Relaxed surfaces of OMgCaNaSb (Pmmm)

Miller indices refer to the conventional cell with roughly a = 4.3 Å, b = 4.7 Å, c = 4.5 Å. A slab's termination, or an adsorbate's site, needn't be the most stable one. Unless it was free, the lattice is the bulk crystal's, which may come from another functional.

A (001) slab (6 Ca, 6 Mg, 6 Na, 6 O and 6 Sb atoms), relaxed in r2SCAN+rVV10:
30
Lattice="4.6997 0 0 0 8.7546 0 0 0 28.7962" pbc="T T F"
Sb 2.35 6.53 7.276
Na 0 8.53 7.302
Mg 0 5.312 7.916
O 0 0.526 9.472
O 0 4.156 9.489
Ca 2.35 8.647 9.736
Ca 2.35 4.676 9.888
Mg 0 2.315 10.146
Sb 2.35 2.31 11.974
Na 0 8.733 11.992
Na 0 4.635 12.08
Sb 2.35 6.692 12.257
Mg 0 6.701 14.305
O 0 0.129 14.381
Ca 2.35 0.134 14.378
O 0 4.506 14.416
Ca 2.35 4.512 14.418
Mg 0 2.323 14.491
Sb 2.35 2.315 16.539
Na 0 0.258 16.716
Na 0 4.355 16.804
Sb 2.35 6.687 16.822
Mg 0 6.693 18.65
Ca 2.35 0.299 18.908
Ca 2.35 4.27 19.06
O 0 4.903 19.324
O 0 8.534 19.307
Mg 0 0.935 20.88
Sb 2.35 2.152 21.521
Na 0 4.153 21.494

A (001) slab (3 Ca, 3 Mg, 3 Na, 3 O and 3 Sb atoms), relaxed in r2SCAN+rVV10 with the first 5 atoms held:
15
Lattice="4.3773 0 0 0 4.6997 0 0 0 26.5001" pbc="T T F"
Na 0 0 12.102
Sb 2.189 2.35 12.102
O 0 0 14.398
Mg 2.189 0 14.398
Ca 0 2.35 14.398
Na 0 0 6.958
Sb 2.189 2.35 7.497
Mg 2.189 0 9.372
O 0 0 9.704
Ca 0 2.35 9.792
Na 0 0 16.7
Sb 2.189 2.35 16.856
Mg 2.189 0 18.758
O 0 0 19.056
Ca 0 2.35 19.206

A (101) slab (10 Ca, 10 Mg, 10 Na, 10 O and 10 Sb atoms), relaxed in r2SCAN+rVV10 with the first 26 atoms held:
50
Lattice="6.3441 0 0 0 9.3994 0 0 0 30.8621" pbc="T T F"
O 6.04 0 12.263
Sb 2.868 2.35 12.263
Ca 6.04 2.35 12.263
O 6.04 4.7 12.263
Sb 2.868 7.05 12.263
Ca 6.04 7.05 12.263
Mg 1.206 0 13.847
Na 4.379 0 13.847
Mg 1.206 4.7 13.847
Na 4.379 4.7 13.847
O 2.717 0 15.431
Ca 2.717 2.35 15.431
Sb 5.889 2.35 15.431
O 2.717 4.7 15.431
Ca 2.717 7.05 15.431
Sb 5.889 7.05 15.431
Na 1.055 0 17.015
Mg 4.227 0 17.015
Na 1.055 4.7 17.015
Mg 4.227 4.7 17.015
O 5.737 0 18.599
Sb 2.565 2.35 18.599
Ca 5.737 2.35 18.599
O 5.737 4.7 18.599
Sb 2.565 7.05 18.599
Ca 5.737 7.05 18.599
Na 5.066 4.7 7.67
Mg 1.168 0 8.245
Sb 6.136 2.259 8.935
Sb 6.136 7.14 8.935
O 2.931 0 9.127
Ca 2.993 2.457 9.102
Ca 2.993 6.942 9.102
O 3.349 4.7 9.297
Mg 4.696 0 10.256
Na 1.29 4.7 10.516
Na 1.523 0 10.931
Mg 4.434 4.7 10.925
Mg 0.999 0 19.937
Na 3.91 4.7 19.931
Na 4.144 0 20.346
Mg 0.737 4.7 20.606
O 2.084 0 21.565
O 2.502 4.7 21.735
Ca 2.44 2.242 21.76
Ca 2.44 7.157 21.76
Sb 5.641 2.44 21.927
Sb 5.641 6.959 21.927
Mg 4.265 4.7 22.617
Na 0.367 0 23.192
